Relaxed structures from a DFT study of an adlayer of iPr-dad on Co/Si-terminated CoSi(100)

They can include metastable forms and reference structures, such as a clean host or a free molecule. Learned potentials proposed many of the starting structures, and made any amorphous part.

A slab (C32Co64H64N8Si64), relaxed in rev-vdW-DF2 with the first 64 atoms held:
232
Lattice="12.4992 0 0 0 12.4992 0 0 0 30" pbc="T T F"
Co 0 2.219 6
Co 6.25 2.219 6
Co 3.125 5.344 6
Co 9.374 5.344 6
Co 0 8.469 6
Co 6.25 8.469 6
Co 3.125 11.594 6
Co 9.374 11.594 6
Si 0.983 0 6.055
Si 7.232 0 6.055
Si 4.107 3.125 6.055
Si 10.357 3.125 6.055
Si 0.983 6.25 6.055
Si 7.232 6.25 6.055
Si 4.107 9.374 6.055
Si 10.357 9.374 6.055
Si 4.687 0.58 6.874
Si 10.937 0.58 6.874
Co 2.468 1.562 6.929
Co 8.718 1.562 6.929
Si 1.562 3.704 6.874
Si 7.812 3.704 6.874
Co 5.593 4.687 6.929
Co 11.842 4.687 6.929
Si 4.687 6.829 6.874
Si 10.937 6.829 6.874
Co 2.468 7.812 6.929
Co 8.718 7.812 6.929
Si 1.562 9.954 6.874
Si 7.812 9.954 6.874
Co 5.593 10.937 6.929
Co 11.842 10.937 6.929
Co 4.687 2.468 8.21
Co 10.937 2.468 8.21
Co 1.562 5.593 8.21
Co 7.812 5.593 8.21
Co 4.687 8.718 8.21
Co 10.937 8.718 8.21
Co 1.562 11.842 8.21
Co 7.812 11.842 8.21
Si 0.58 1.562 8.264
Si 6.829 1.562 8.264
Si 3.704 4.687 8.264
Si 9.954 4.687 8.264
Si 0.58 7.812 8.264
Si 6.829 7.812 8.264
Si 3.704 10.937 8.264
Si 9.954 10.937 8.264
Co 5.344 0 9.139
Co 11.594 0 9.139
Si 3.125 0.983 9.084
Si 9.374 0.983 9.084
Co 2.219 3.125 9.139
Co 8.469 3.125 9.139
Si 0 4.107 9.084
Si 6.25 4.107 9.084
Co 5.344 6.25 9.139
Co 11.594 6.25 9.139
Si 3.125 7.232 9.084
Si 9.374 7.232 9.084
Co 2.219 9.374 9.139
Co 8.469 9.374 9.139
Si 0 10.357 9.084
Si 6.25 10.357 9.084
Co 0.017 2.208 10.398
Co 6.247 2.222 10.407
Co 3.113 5.342 10.44
Co 9.373 5.332 10.436
Co 0.008 8.467 10.427
Co 6.255 8.474 10.437
Co 3.124 11.589 10.417
Co 9.367 11.567 10.444
Si 4.108 3.146 10.462
Si 10.354 3.115 10.464
Si 7.234 6.239 10.513
Si 0.981 6.254 10.51
Si 4.104 9.372 10.511
Si 10.353 9.365 10.506
Si 0.984 12.481 10.488
Si 7.233 12.467 10.511
Si 10.956 0.542 11.263
Si 4.664 0.585 11.277
Co 8.75 1.501 11.324
Co 2.458 1.581 11.32
Si 1.548 3.707 11.313
Si 7.834 3.691 11.291
Co 5.628 4.679 11.349
Co 11.86 4.656 11.28
Si 4.698 6.831 11.313
Si 10.952 6.819 11.278
Si 1.565 9.934 11.3
Si 7.832 9.952 11.315
Co 11.866 10.899 11.332
Co 2.508 7.748 11.371
Co 8.754 7.735 11.377
Co 5.623 10.927 11.373
Si 6.764 1.588 12.628
Co 4.657 2.516 12.581
Co 10.976 2.462 12.558
Co 4.707 8.749 12.649
Co 10.987 8.742 12.623
Co 1.583 11.852 12.622
Si 0.604 1.51 12.733
Si 3.718 4.692 12.725
Co 1.585 5.577 12.709
Co 7.839 5.554 12.739
Si 6.807 7.825 12.727
Si 9.974 4.653 12.804
Si 0.594 7.883 12.778
Si 3.694 10.94 12.775
Si 9.999 10.9 12.83
Co 7.861 11.905 12.779
Co 11.653 6.178 13.341
Co 5.304 0.009 13.421
Co 8.399 3.002 13.394
Si 12.379 3.983 13.445
Co 2.227 9.341 13.36
Co 8.445 9.308 13.366
Co 11.611 12.445 13.389
Si 3.167 0.956 13.457
Si 9.567 0.955 13.482
Co 2.201 3.098 13.537
Si 6.289 3.917 13.522
Co 5.381 6.158 13.469
Si 9.612 7.187 13.549
Si 6.338 10.228 13.543
Si 3.3 7.22 13.691
Si 0.114 10.291 13.691
C 7.814 0.026 14.764
C 1.568 5.766 14.751
C 7.919 5.939 14.761
N 8.52 1.297 14.931
N 0.853 3.474 14.949
N 5.727 11.305 14.967
C 6.378 0.033 15.075
C 1.91 4.358 15.105
N 5.801 4.871 15.063
H 0.517 5.976 15.105
C 6.498 6.083 15.102
N 8.781 7.028 15.104
H 11.837 0.259 15.227
H 8.314 4.995 15.186
N 2.477 6.76 15.208
H 8.333 11.723 15.328
H 10.34 10.598 15.398
H 4.237 2.679 15.46
H 9.853 3.492 15.571
N 12.355 10.333 15.628
H 4.129 10.194 15.665
H 1.511 0.816 15.782
H 11.993 2.184 15.768
H 3.694 0.231 15.929
H 6.002 0.695 15.856
H 6.22 6.794 15.886
H 1.822 9.825 15.913
H 2.555 4.173 15.97
H 11.285 6.46 16.045
H 10.259 0.406 16.08
H 7.467 2.618 16.129
C 0.414 2.667 16.115
H 11.026 8.204 16.059
C 4.852 10.909 16.094
C 11.094 10.909 16.145
C 11.23 12.416 16.11
C 8.384 2.013 16.235
C 5.109 4.49 16.323
H 4.57 7.787 16.27
C 4.767 3.015 16.362
H 4.191 5.079 16.359
C 0.933 10.244 16.405
C 1.427 1.614 16.533
H 5.682 2.419 16.466
C 9.534 2.973 16.49
C 9.258 7.001 16.495
C 10.747 7.269 16.565
H 2.417 2.061 16.673
C 2.658 6.852 16.662
H 6.216 9.33 16.695
C 4.106 12.078 16.712
H 10.391 2.432 16.902
H 9.098 5.966 16.862
H 8.383 8.926 16.941
H 11.792 0.273 16.986
H 11.911 4.409 16.983
H 2.962 5.854 17.038
C 3.759 7.831 17.011
H 0.864 8.036 17.028
H 3.371 8.853 17.061
C 5.735 10.215 17.128
H 9.234 3.728 17.233
H 4.155 2.815 17.255
C 0.097 3.603 17.284
H 3.287 11.689 17.323
H 4.755 0.177 17.371
H 7.388 0.396 17.375
H 0.671 6.3 17.353
C 1.365 7.144 17.419
C 8.423 7.923 17.382
C 8.199 1.126 17.477
H 1.133 1.162 17.494
H 6.96 4.399 17.479
H 7.391 7.557 17.469
H 9.469 10.49 17.487
C 10.566 10.481 17.528
H 6.527 10.903 17.467
C 5.948 4.825 17.566
H 11.087 7.303 17.61
H 9.116 0.585 17.745
H 1.02 4.056 17.678
H 6.041 5.902 17.749
H 10.886 9.479 17.829
C 1.035 10.629 17.78
H 4.17 7.606 18.008
H 5.144 9.913 18.003
H 12.126 3.041 18.105
H 0.213 11.207 18.224
H 7.947 1.785 18.324
H 10.853 11.185 18.322
H 8.844 7.99 18.398
H 5.469 4.378 18.451
H 1.597 7.316 18.482
N 2.061 10.316 18.52
H 3.231 0.024 19.646
C 2.016 10.728 19.911
H 4.162 11.054 20.026
H 1.094 11.32 20.116
C 3.231 11.6 20.243
H 1.099 8.864 20.573
H 2.881 8.86 20.6
C 1.988 9.474 20.792
H 3.227 11.874 21.308
H 1.971 9.748 21.858

A slab (C32Co64H64N8Si64), relaxed in rev-vdW-DF2 with the first 64 atoms held:
232
Lattice="12.4992 0 0 0 12.4992 0 0 0 30" pbc="T T F"
Co 0 2.219 6
Co 6.25 2.219 6
Co 3.125 5.344 6
Co 9.374 5.344 6
Co 0 8.469 6
Co 6.25 8.469 6
Co 3.125 11.594 6
Co 9.374 11.594 6
Si 0.983 0 6.055
Si 7.232 0 6.055
Si 4.107 3.125 6.055
Si 10.357 3.125 6.055
Si 0.983 6.25 6.055
Si 7.232 6.25 6.055
Si 4.107 9.374 6.055
Si 10.357 9.374 6.055
Si 4.687 0.58 6.874
Si 10.937 0.58 6.874
Co 2.468 1.562 6.929
Co 8.718 1.562 6.929
Si 1.562 3.704 6.874
Si 7.812 3.704 6.874
Co 5.593 4.687 6.929
Co 11.842 4.687 6.929
Si 4.687 6.829 6.874
Si 10.937 6.829 6.874
Co 2.468 7.812 6.929
Co 8.718 7.812 6.929
Si 1.562 9.954 6.874
Si 7.812 9.954 6.874
Co 5.593 10.937 6.929
Co 11.842 10.937 6.929
Co 4.687 2.468 8.21
Co 10.937 2.468 8.21
Co 1.562 5.593 8.21
Co 7.812 5.593 8.21
Co 4.687 8.718 8.21
Co 10.937 8.718 8.21
Co 1.562 11.842 8.21
Co 7.812 11.842 8.21
Si 0.58 1.562 8.264
Si 6.829 1.562 8.264
Si 3.704 4.687 8.264
Si 9.954 4.687 8.264
Si 0.58 7.812 8.264
Si 6.829 7.812 8.264
Si 3.704 10.937 8.264
Si 9.954 10.937 8.264
Co 5.344 0 9.139
Co 11.594 0 9.139
Si 3.125 0.983 9.084
Si 9.374 0.983 9.084
Co 2.219 3.125 9.139
Co 8.469 3.125 9.139
Si 0 4.107 9.084
Si 6.25 4.107 9.084
Co 5.344 6.25 9.139
Co 11.594 6.25 9.139
Si 3.125 7.232 9.084
Si 9.374 7.232 9.084
Co 2.219 9.374 9.139
Co 8.469 9.374 9.139
Si 0 10.357 9.084
Si 6.25 10.357 9.084
Co 0.011 2.224 10.407
Co 6.258 2.205 10.399
Si 4.112 3.121 10.436
Co 9.391 5.337 10.439
Co 3.116 5.352 10.426
Co 0.011 8.462 10.432
Co 6.265 8.475 10.432
Co 3.122 11.587 10.407
Co 9.374 11.582 10.444
Si 10.365 3.131 10.497
Si 0.98 6.259 10.532
Si 7.243 6.253 10.483
Si 4.112 9.375 10.477
Si 10.353 9.354 10.515
Si 0.979 12.486 10.477
Si 7.241 12.48 10.504
Si 4.668 0.561 11.269
Si 10.969 0.577 11.28
Co 8.766 1.524 11.35
Co 2.456 1.563 11.309
Si 1.546 3.716 11.32
Si 7.829 3.679 11.304
Co 5.635 4.661 11.263
Co 11.885 4.67 11.331
Si 4.689 6.813 11.326
Si 10.932 6.809 11.312
Si 1.552 9.924 11.328
Si 7.83 9.943 11.323
Co 11.847 10.9 11.335
Co 2.477 7.805 11.356
Co 8.721 7.776 11.363
Co 5.61 10.929 11.355
Co 4.68 2.462 12.54
Si 6.773 1.59 12.636
Co 11.02 2.537 12.628
Si 3.772 4.58 12.626
Co 7.808 5.568 12.607
Co 10.953 8.681 12.632
Co 4.742 8.755 12.597
Co 1.565 11.824 12.58
Si 3.666 10.911 12.743
Co 7.839 11.883 12.732
Si 0.608 1.532 12.752
Si 9.93 4.667 12.848
Co 1.687 5.605 12.771
Si 6.826 7.724 12.822
Si 9.991 10.915 12.804
Si 0.597 7.83 12.892
Si 3.176 0.902 13.447
Co 11.565 6.199 13.411
Co 8.441 9.298 13.444
Co 5.296 12.481 13.433
Co 11.617 12.458 13.407
Si 9.609 0.96 13.476
Co 2.276 3.013 13.471
Co 8.35 3.014 13.493
Si 6.279 4.018 13.484
Co 5.271 6.058 13.477
Si 6.306 10.242 13.51
Si 0.028 4.107 13.572
Si 3.237 7.403 13.56
Co 2.192 9.333 13.56
Si 0.01 10.273 13.639
Si 9.407 7.109 13.667
C 7.78 0.008 14.693
C 2.426 5.619 14.755
N 8.511 1.263 14.871
N 3.768 6.259 14.861
N 1.146 3.566 15.008
C 2.398 4.181 15.048
N 5.725 11.291 15.01
C 6.366 0.028 15.098
H 11.433 0.11 15.187
H 8.062 9.388 15.177
H 9.941 9.529 15.209
H 8.325 11.712 15.226
H 8.31 4.939 15.364
H 1.714 6.182 15.391
N 0.093 9.99 15.405
C 1.513 9.684 15.491
H 2.146 10.592 15.521
H 9.743 3.499 15.646
N 8.948 6.892 15.555
H 5.319 8.319 15.604
H 0.715 0.062 15.673
H 6.316 6.853 15.665
H 3.088 3.784 15.793
C 9.027 9.347 15.787
H 4.295 10.025 15.79
H 3.267 12.3 15.824
H 6.045 0.702 15.902
H 12.429 2.207 15.938
C 12.188 12.348 15.997
C 8.476 5.761 16.069
H 10.73 2.139 16.172
C 4.263 6.529 16.237
C 5.503 7.398 16.171
C 4.877 10.883 16.158
H 2.423 1.603 16.3
C 8.645 1.73 16.276
C 0.696 2.916 16.258
C 9.808 2.684 16.381
C 12.024 10.899 16.416
H 7.719 2.279 16.524
H 5.229 4.581 16.502
C 9.095 8.018 16.504
H 8.899 10.168 16.509
H 10.945 10.688 16.465
H 11.785 4.551 16.619
C 1.942 8.804 16.581
C 3.911 11.955 16.643
H 3.465 7.075 16.747
H 11.274 7.997 16.686
H 11.919 0.531 16.818
H 2.991 9 16.879
C 1.796 2.168 17.002
C 4.565 5.27 17.05
H 6.582 9.789 16.997
H 4.435 0.327 17.067
C 0.087 4.007 17.141
H 9.712 12.487 17.064
H 5.832 7.648 17.191
N 1.215 7.96 17.228
H 8.223 7.977 17.179
C 8.824 0.596 17.292
C 10.377 7.875 17.314
C 5.78 10.462 17.323
H 7.954 12.429 17.346
H 9.854 3.123 17.384
H 0.866 4.734 17.418
H 3.655 4.739 17.358
C 8.113 5.53 17.436
H 3.274 11.536 17.436
H 2.438 2.849 17.581
H 1.347 1.459 17.713
N 7.665 4.372 17.825
H 10.425 6.886 17.792
C 0.061 10.743 17.843
H 6.237 11.351 17.784
H 1.132 10.994 17.904
H 5.086 5.572 17.971
H 12.177 3.572 18.066
H 2.148 6.307 18.108
H 10.408 8.638 18.109
H 5.188 9.951 18.097
H 8.202 6.356 18.165
H 12.429 9.725 18.217
H 8.966 1.039 18.29
C 1.75 7.294 18.424
H 12.015 11.443 18.497
H 3.789 8.137 18.586
H 5.419 3.303 18.859
H 12.298 6.445 18.87
H 6.761 2.16 19.093
C 7.35 4.24 19.241
C 2.868 8.03 19.176
C 6.334 3.115 19.436
C 0.589 7.008 19.381
H 2.532 9.038 19.47
H 6.918 5.191 19.628
H 9.103 3.026 19.688
H 0.153 7.947 19.756
H 9.363 4.776 19.908
C 8.636 3.96 20.036
H 3.13 7.476 20.09
H 0.936 6.421 20.246
H 6.063 3.012 20.498
H 8.413 3.856 21.108

A slab (C40Co64H80N10Si64), relaxed in rev-vdW-DF2 with the first 64 atoms held:
258
Lattice="12.4992 0 0 0 12.4992 0 0 0 30" pbc="T T F"
Co 0 2.219 6
Co 6.25 2.219 6
Co 3.125 5.344 6
Co 9.374 5.344 6
Co 0 8.469 6
Co 6.25 8.469 6
Co 3.125 11.594 6
Co 9.374 11.594 6
Si 0.983 0 6.055
Si 7.232 0 6.055
Si 4.107 3.125 6.055
Si 10.357 3.125 6.055
Si 0.983 6.25 6.055
Si 7.232 6.25 6.055
Si 4.107 9.374 6.055
Si 10.357 9.374 6.055
Si 4.687 0.58 6.874
Si 10.937 0.58 6.874
Co 2.468 1.562 6.929
Co 8.718 1.562 6.929
Si 1.562 3.704 6.874
Si 7.812 3.704 6.874
Co 5.593 4.687 6.929
Co 11.842 4.687 6.929
Si 4.687 6.829 6.874
Si 10.937 6.829 6.874
Co 2.468 7.812 6.929
Co 8.718 7.812 6.929
Si 1.562 9.954 6.874
Si 7.812 9.954 6.874
Co 5.593 10.937 6.929
Co 11.842 10.937 6.929
Co 4.687 2.468 8.21
Co 10.937 2.468 8.21
Co 1.562 5.593 8.21
Co 7.812 5.593 8.21
Co 4.687 8.718 8.21
Co 10.937 8.718 8.21
Co 1.562 11.842 8.21
Co 7.812 11.842 8.21
Si 0.58 1.562 8.264
Si 6.829 1.562 8.264
Si 3.704 4.687 8.264
Si 9.954 4.687 8.264
Si 0.58 7.812 8.264
Si 6.829 7.812 8.264
Si 3.704 10.937 8.264
Si 9.954 10.937 8.264
Co 5.344 0 9.139
Co 11.594 0 9.139
Si 3.125 0.983 9.084
Si 9.374 0.983 9.084
Co 2.219 3.125 9.139
Co 8.469 3.125 9.139
Si 0 4.107 9.084
Si 6.25 4.107 9.084
Co 5.344 6.25 9.139
Co 11.594 6.25 9.139
Si 3.125 7.232 9.084
Si 9.374 7.232 9.084
Co 2.219 9.374 9.139
Co 8.469 9.374 9.139
Si 0 10.357 9.084
Si 6.25 10.357 9.084
Co 6.27 2.212 10.442
Co 12.49 2.218 10.428
Co 3.134 5.335 10.412
Co 9.388 5.346 10.434
Co 6.266 8.48 10.427
Co 12.497 8.455 10.416
Co 3.158 11.582 10.416
Si 0.998 12.476 10.437
Si 4.116 3.13 10.464
Si 0.975 6.235 10.469
Si 7.236 6.271 10.482
Si 4.12 9.38 10.473
Si 10.348 9.383 10.482
Co 9.365 11.596 10.455
Si 7.24 12.498 10.536
Si 10.359 3.119 10.56
Co 2.513 1.526 11.245
Si 4.718 0.56 11.333
Si 10.943 0.581 11.337
Si 1.561 3.677 11.31
Si 7.832 3.714 11.262
Co 5.572 4.716 11.312
Si 4.702 6.815 11.309
Si 10.935 6.818 11.322
Co 2.472 7.78 11.27
Co 8.7 7.82 11.341
Si 1.568 9.93 11.255
Si 7.827 9.958 11.339
Co 5.612 10.952 11.345
Co 11.837 10.95 11.308
Co 8.77 1.509 11.402
Co 11.828 4.692 11.418
Co 1.615 11.813 12.55
Si 0.66 1.43 12.607
Co 4.678 2.476 12.586
Co 1.618 5.6 12.575
Co 7.836 5.646 12.605
Co 4.687 8.691 12.587
Co 10.942 8.714 12.586
Si 6.803 1.554 12.816
Si 3.704 4.617 12.814
Si 0.561 7.767 12.768
Si 3.717 10.896 12.823
Si 9.994 10.889 12.826
Co 7.881 11.798 12.822
Co 11.128 2.44 12.853
Si 9.988 4.722 12.897
Si 6.787 7.72 12.9
Co 8.441 3.166 13.325
Si 6.327 4.061 13.334
Co 2.174 9.278 13.349
Si 3.165 0.9 13.407
Co 2.175 2.953 13.441
Si 3.154 7.151 13.367
Si 6.237 10.227 13.403
Si 0.065 10.257 13.371
Si 9.411 7.188 13.457
Co 8.402 9.229 13.547
Si 9.476 1.024 13.587
Si 0.143 4.25 13.572
Co 11.666 12.355 13.559
Co 5.258 6.108 13.721
Co 11.579 6.256 13.739
Co 5.271 12.396 13.664
C 12.003 2.264 14.791
N 0.713 3.12 14.88
C 8.093 12.034 14.9
H 8.989 3.496 15.149
H 1.915 8.827 15.141
N 8.768 0.762 15.172
C 12.341 0.873 15.189
H 7.023 12.152 15.172
H 4.168 9.767 15.279
H 0.907 0.717 15.412
H 11.211 2.675 15.427
H 4.868 3.58 15.43
H 6.644 3.777 15.43
N 8.524 9.679 15.424
H 2.881 4.487 15.461
N 11.989 6.969 15.527
N 11.414 0.024 15.636
H 7.072 1.829 15.682
C 11.537 5.675 15.706
N 5.028 6.222 15.689
H 1.576 6.547 15.669
C 8.565 10.927 15.736
N 4.996 0.029 15.803
H 4.322 1.938 15.825
H 3.876 7.928 15.767
H 3.092 11.031 15.835
H 0.355 9.291 15.905
C 5.734 3.848 16.041
H 12.285 4.929 16
C 1.235 8.65 16.015
C 8.098 1.676 16.071
H 2.008 2.107 16.124
C 8.845 2.983 16.139
C 0.808 7.204 16.136
H 8.455 7.739 16.108
C 3.926 10.394 16.145
H 1.384 11.373 16.146
C 1.428 3.042 16.212
H 6.036 10.783 16.175
H 7.658 5.703 16.3
C 4.439 1.029 16.418
C 2.436 4.159 16.412
C 4.394 7.178 16.361
H 11.449 10.588 16.401
H 9.553 6.31 16.458
H 9.843 2.823 16.568
C 5.601 5.218 16.623
H 10.786 8.553 16.554
C 8.62 8.722 16.566
C 5.113 11.249 16.556
C 10.406 5.651 16.673
C 11.796 11.583 16.705
H 5.861 3.115 16.846
H 8.328 3.697 16.778
H 8.848 11.206 16.757
H 1.994 5.025 16.912
H 1.815 8.947 16.894
H 3.609 9.766 16.985
C 0.776 11.55 17.039
H 3.238 3.783 17.058
C 6.947 5.679 17.137
H 6.52 8.879 17.141
H 12.343 2.041 17.349
C 9.97 8.754 17.262
C 0.532 2.89 17.441
H 1.055 0.012 17.493
H 7.566 0.118 17.517
H 2.847 0.176 17.548
C 7.955 1.141 17.5
H 4.898 5.121 17.465
H 6.899 6.673 17.584
C 0.715 6.914 17.642
C 7.521 8.988 17.584
C 3.622 0.946 17.671
H 12.422 3.779 17.654
N 10.591 5.065 17.795
C 4.387 7.348 17.807
H 10.114 9.706 17.786
H 0.996 10.759 17.771
H 7.307 4.976 17.899
H 0.322 5.919 17.876
H 9.988 11.946 17.923
H 8.916 1.168 18.03
H 9.993 7.963 18.024
H 7.623 10 18.001
C 11.077 11.986 18.005
H 7.244 1.77 18.059
H 1.708 7.034 18.088
H 0.047 7.654 18.113
C 5.225 11.306 18.085
H 11.351 0.514 18.288
H 1.186 2.692 18.305
H 5.073 6.737 18.403
N 3.649 8.235 18.4
H 7.613 8.288 18.429
H 5.58 10.325 18.422
H 5.931 12.065 18.439
H 5.243 2.856 18.479
H 4.262 11.462 18.582
H 8.928 6.004 18.744
N 3.551 1.581 18.777
H 11.39 11.319 18.825
H 8.55 3.505 18.884
C 9.776 5.327 18.973
H 3.239 4.294 19.101
C 4.539 2.528 19.267
C 9.245 4.018 19.561
H 11.048 6.98 19.655
H 10.084 3.333 19.759
C 3.764 8.443 19.842
C 3.823 3.747 19.854
H 5.903 0.969 19.991
C 10.665 6.017 20.017
H 1.603 8.687 20
H 3.93 9.532 19.957
H 5.884 7.95 20.128
H 4.56 4.437 20.292
H 11.529 5.378 20.258
C 5.347 1.834 20.373
H 8.721 4.211 20.51
H 2.185 7.065 20.451
C 2.412 8.142 20.504
H 3.133 3.423 20.648
H 4.764 6.633 20.575
C 4.902 7.725 20.572
H 6.068 2.542 20.809
H 10.092 6.196 20.94
H 4.668 1.486 21.166
H 4.926 8.056 21.621
H 2.433 8.441 21.562

A slab (C40Co64H80N10Si64), relaxed in rev-vdW-DF2 with the first 64 atoms held:
258
Lattice="12.4992 0 0 0 12.4992 0 0 0 30" pbc="T T F"
Co 0 2.219 6
Co 6.25 2.219 6
Co 3.125 5.344 6
Co 9.374 5.344 6
Co 0 8.469 6
Co 6.25 8.469 6
Co 3.125 11.594 6
Co 9.374 11.594 6
Si 0.983 0 6.055
Si 7.232 0 6.055
Si 4.107 3.125 6.055
Si 10.357 3.125 6.055
Si 0.983 6.25 6.055
Si 7.232 6.25 6.055
Si 4.107 9.374 6.055
Si 10.357 9.374 6.055
Si 4.687 0.58 6.874
Si 10.937 0.58 6.874
Co 2.468 1.562 6.929
Co 8.718 1.562 6.929
Si 1.562 3.704 6.874
Si 7.812 3.704 6.874
Co 5.593 4.687 6.929
Co 11.842 4.687 6.929
Si 4.687 6.829 6.874
Si 10.937 6.829 6.874
Co 2.468 7.812 6.929
Co 8.718 7.812 6.929
Si 1.562 9.954 6.874
Si 7.812 9.954 6.874
Co 5.593 10.937 6.929
Co 11.842 10.937 6.929
Co 4.687 2.468 8.21
Co 10.937 2.468 8.21
Co 1.562 5.593 8.21
Co 7.812 5.593 8.21
Co 4.687 8.718 8.21
Co 10.937 8.718 8.21
Co 1.562 11.842 8.21
Co 7.812 11.842 8.21
Si 0.58 1.562 8.264
Si 6.829 1.562 8.264
Si 3.704 4.687 8.264
Si 9.954 4.687 8.264
Si 0.58 7.812 8.264
Si 6.829 7.812 8.264
Si 3.704 10.937 8.264
Si 9.954 10.937 8.264
Co 5.344 0 9.139
Co 11.594 0 9.139
Si 3.125 0.983 9.084
Si 9.374 0.983 9.084
Co 2.219 3.125 9.139
Co 8.469 3.125 9.139
Si 0 4.107 9.084
Si 6.25 4.107 9.084
Co 5.344 6.25 9.139
Co 11.594 6.25 9.139
Si 3.125 7.232 9.084
Si 9.374 7.232 9.084
Co 2.219 9.374 9.139
Co 8.469 9.374 9.139
Si 0 10.357 9.084
Si 6.25 10.357 9.084
Co 6.269 2.215 10.446
Co 12.495 2.249 10.367
Co 3.111 5.33 10.427
Co 9.386 5.364 10.436
Co 0.002 8.455 10.432
Co 6.268 8.469 10.422
Co 3.166 11.574 10.406
Si 1 12.459 10.424
Si 4.126 3.13 10.476
Si 10.341 3.167 10.486
Si 0.977 6.231 10.533
Si 7.221 6.235 10.516
Si 4.108 9.346 10.487
Si 10.37 9.376 10.506
Co 9.361 11.572 10.45
Si 7.236 12.484 10.52
Co 2.506 1.535 11.226
Si 4.729 0.572 11.313
Si 10.926 0.576 11.268
Si 1.56 3.713 11.306
Si 7.814 3.683 11.323
Si 4.676 6.771 11.317
Si 10.952 6.842 11.334
Co 2.478 7.748 11.336
Co 8.732 7.807 11.342
Si 1.569 9.9 11.283
Si 7.83 9.937 11.326
Co 5.607 10.943 11.312
Co 8.73 1.491 11.381
Co 5.607 4.642 11.353
Co 11.82 4.735 11.402
Co 11.849 10.953 11.363
Si 0.597 1.577 12.463
Co 10.979 2.498 12.54
Co 1.618 11.819 12.51
Co 4.716 2.487 12.611
Co 7.85 5.575 12.636
Co 4.684 8.649 12.594
Co 1.57 5.527 12.704
Co 10.992 8.744 12.665
Si 6.812 1.604 12.82
Si 3.674 4.626 12.782
Si 0.588 7.701 12.8
Si 6.834 7.71 12.839
Si 3.716 10.873 12.789
Si 9.996 10.902 12.784
Co 7.878 11.788 12.794
Si 9.988 4.691 12.895
Si 3.213 0.913 13.316
Si 6.218 10.2 13.339
Co 8.527 3.067 13.382
Si 9.446 7.182 13.449
Co 2.193 9.28 13.381
Co 11.753 0.141 13.488
Co 2.125 2.901 13.471
Co 5.333 6.105 13.475
Co 8.403 9.22 13.547
Si 9.537 0.95 13.552
Si 0.022 3.959 13.64
Si 0.11 10.352 13.553
Co 5.266 12.392 13.611
Co 11.586 6.137 13.805
Si 6.519 4.031 13.88
Si 3.299 7.233 13.863
C 7.925 12.026 14.813
C 0.54 0.141 14.944
H 1.633 0.121 14.863
N 0.59 2.642 14.942
C 12.319 1.386 14.993
H 6.968 0.032 15.069
H 1.648 8.512 15.053
N 8.98 0.469 15.173
H 8.72 3.3 15.224
N 12.32 11.447 15.162
H 3.126 3.319 15.346
C 5.116 5.197 15.255
H 4.115 4.778 15.356
C 5.093 6.606 15.391
N 8.108 9.643 15.449
H 12.497 9.078 15.451
H 2.803 11.02 15.538
H 11.45 1.439 15.646
N 6.163 4.291 15.632
H 8.084 6.756 15.571
N 3.797 7.175 15.626
N 11.71 6.83 15.65
H 5.968 7.164 15.729
C 7.947 10.884 15.738
N 4.828 12.444 15.657
C 11.516 5.479 15.781
H 3.568 9.466 15.782
H 5.545 10.513 15.773
H 10.272 2.712 15.929
H 2.139 4.694 15.908
C 0.879 8.588 15.858
H 4.302 1.903 15.956
H 7.479 1.511 16.102
C 9.187 2.721 16.073
H 12.411 4.916 16.089
H 9.622 7.526 16.127
H 10.759 9.45 16.103
C 8.566 1.362 16.235
C 2.452 3.671 16.151
H 1.229 6.483 16.154
C 3.455 10.462 16.223
C 1.3 2.728 16.256
C 0.44 7.238 16.335
C 4.835 11.126 16.349
C 4.245 0.884 16.355
H 1.732 1.726 16.356
H 9.354 5.156 16.354
C 8.553 7.371 16.355
H 6.767 8.531 16.503
H 9.947 10.955 16.53
C 7.854 8.687 16.569
C 12.047 11.147 16.605
C 10.39 5.13 16.714
H 1.306 9.193 16.656
C 10.805 10.325 16.768
H 7.766 11.16 16.781
H 2.381 0.035 16.908
H 0.416 10.561 16.931
H 8.967 3.326 16.951
H 3.007 3.678 17.097
C 5.957 4.04 17.09
C 3.462 7.404 17.057
H 2.588 8.046 17.058
H 5.096 8.842 17.139
H 4.86 4.021 17.208
H 2.955 10.378 17.199
H 6.102 1.865 17.339
H 8.5 6.803 17.287
C 3.198 0.587 17.4
H 11.273 0.565 17.372
H 11.946 2.618 17.425
C 0.477 2.976 17.516
H 6.203 6.174 17.461
H 0.52 0.338 17.609
C 12.052 12.326 17.573
H 9.407 12.386 17.642
C 8.787 0.783 17.665
H 2.213 5.681 17.69
C 6.451 2.798 17.794
H 0.419 4.035 17.783
C 0.133 7.331 17.845
C 4.554 8.181 17.809
H 10.73 9.988 17.811
C 5.359 11.244 17.795
H 7.533 2.781 17.895
N 10.759 4.904 17.913
C 6.489 5.221 17.902
H 7.58 5.178 17.93
H 6.006 12.126 17.899
H 3.961 5.484 17.966
C 3.135 6.2 17.953
H 11.737 7.954 17.99
C 8.164 9.124 18.019
H 7.835 0.518 18.148
H 5.947 10.367 18.074
H 9.286 1.505 18.328
H 12.425 6.346 18.28
H 5.275 7.519 18.304
H 9.191 8.851 18.288
H 8.029 10.186 18.252
H 0.947 2.435 18.353
H 0.968 7.801 18.385
H 4.546 11.329 18.522
N 2.969 0.81 18.636
H 4.09 8.792 18.598
H 11.875 11.918 18.582
H 8.908 4.222 18.733
H 7.493 8.559 18.685
H 6.056 2.85 18.818
H 6.118 5.181 18.94
C 9.893 4.619 19.044
H 3.015 6.573 18.985
H 3.615 3.454 19.069
H 4.954 1.321 19.171
H 9.143 6.666 19.259
H 10.769 2.638 19.381
C 3.933 1.349 19.582
C 3.559 2.789 19.941
C 10.57 3.568 19.93
C 9.662 5.902 19.851
H 10.627 6.319 20.175
H 2.53 2.826 20.33
H 11.535 3.952 20.296
H 4.138 11.922 20.602
H 4.239 3.177 20.715
H 9.057 5.685 20.744
C 3.888 0.467 20.836
H 9.933 3.33 20.796
H 2.878 0.486 21.272
H 4.606 0.833 21.584
